Relaxed crystal structures

EuSb2O4Br (P4/mmm), relaxed in r2SCAN:
{"group": "P4/mmm", "cell": {"a": 3.817, "c": 9.142}, "sites": [["Eu", "1a", 0, 0, 0], ["Sb", "2h", 0.5, 0.5, 0.2708], ["O", "4i", 0, 0.5, 0.1593], ["Br", "1b", 0, 0, 0.5]]}

Ba2EuSbO6 (Fm-3m), relaxed in r2SCAN:
{"group": "Fm-3m", "cell": {"a": 8.514}, "sites": [["Ba", "8c", 0.25, 0.25, 0.25], ["Eu", "4a", 0, 0, 0], ["Sb", "4b", 0.5, 0.5, 0.5], ["O", "24e", 0.2663, 0, 0]]}

Sr2EuSbO6 (R-3), relaxed in r2SCAN:
{"group": "R-3", "cell": {"a": 5.95, "c": 14.165}, "sites": [["Sr", "6c", 0, 0, 0.2433], ["Sb", "3a", 0, 0, 0], ["Eu", "3b", 0, 0, 0.5], ["O", "18f", 0.2288, 0.3037, 0.0807]]}

EuSbO4 (P2/c), relaxed in r2SCAN:
{"group": "P2/c", "cell": {"a": 5.234, "b": 5.655, "c": 5.389, "beta": 97.44}, "sites": [["Eu", "2e", 0, 0.7916, 0.25], ["Sb", "2f", 0.5, 0.3325, 0.25], ["O", "4g", 0.2839, 0.4234, 0.5238], ["O", "4g", 0.2487, 0.1056, 0.1094]]}

EuGeSbO6 (P312), relaxed in r2SCAN:
{"group": "P312", "cell": {"a": 5.097, "c": 5.025}, "sites": [["Eu", "1a", 0, 0, 0], ["Ge", "1d", "1/3", "2/3", 0.5], ["Sb", "1f", "2/3", "1/3", 0.5], ["O", "6l", 0.3619, 0.9882, 0.2863]]}

EuSbO4 (P21/c), relaxed in r2SCAN:
{"group": "P2_1/c", "cell": {"a": 5.499, "b": 5.191, "c": 5.421, "beta": 98.97}, "sites": [["Eu", "2a", 0, 0, 0], ["Sb", "2d", 0.5, 0, 0.5], ["O", "4e", 0.1865, 0.1527, 0.3859], ["O", "4e", 0.353, 0.7079, 0.2613]]}

EuBeSbO5 (C2/c), relaxed in r2SCAN:
{"group": "C2/c", "cell": {"a": 6.463, "b": 8.784, "c": 7.099, "beta": 112.78}, "sites": [["Eu", "4e", 0, 0.3464, 0.25], ["Be", "4e", 0, 0.6884, 0.25], ["Sb", "4a", 0, 0, 0], ["O", "4e", 0, 0.0861, 0.25], ["O", "8f", 0.681, 0.0651, 0.4163], ["O", "8f", 0.8928, 0.2046, 0.882]]}

EuMg2SbO6 (R3), relaxed in r2SCAN:
{"group": "R3", "cell": {"a": 5.351, "c": 14.352}, "sites": [["Sb", "3a", 0, 0, 0], ["Eu", "3a", 0, 0, 0.4807], ["Mg", "3a", 0, 0, 0.2063], ["Mg", "3a", 0, 0, 0.6969], ["O", "9b", 0.3, 0.2604, 0.0936], ["O", "9b", 0.6796, 0.6628, 0.9356]]}

Ca2EuSbO6 (R3), relaxed in r2SCAN:
{"group": "R3", "cell": {"a": 5.735, "c": 14.549}, "sites": [["Sb", "3a", 0, 0, 0], ["Eu", "3a", 0, 0, 0.4921], ["Ca", "3a", 0, 0, 0.2193], ["Ca", "3a", 0, 0, 0.7161], ["O", "9b", 0.2558, 0.2884, 0.0871], ["O", "9b", 0.7345, 0.6784, 0.93]]}
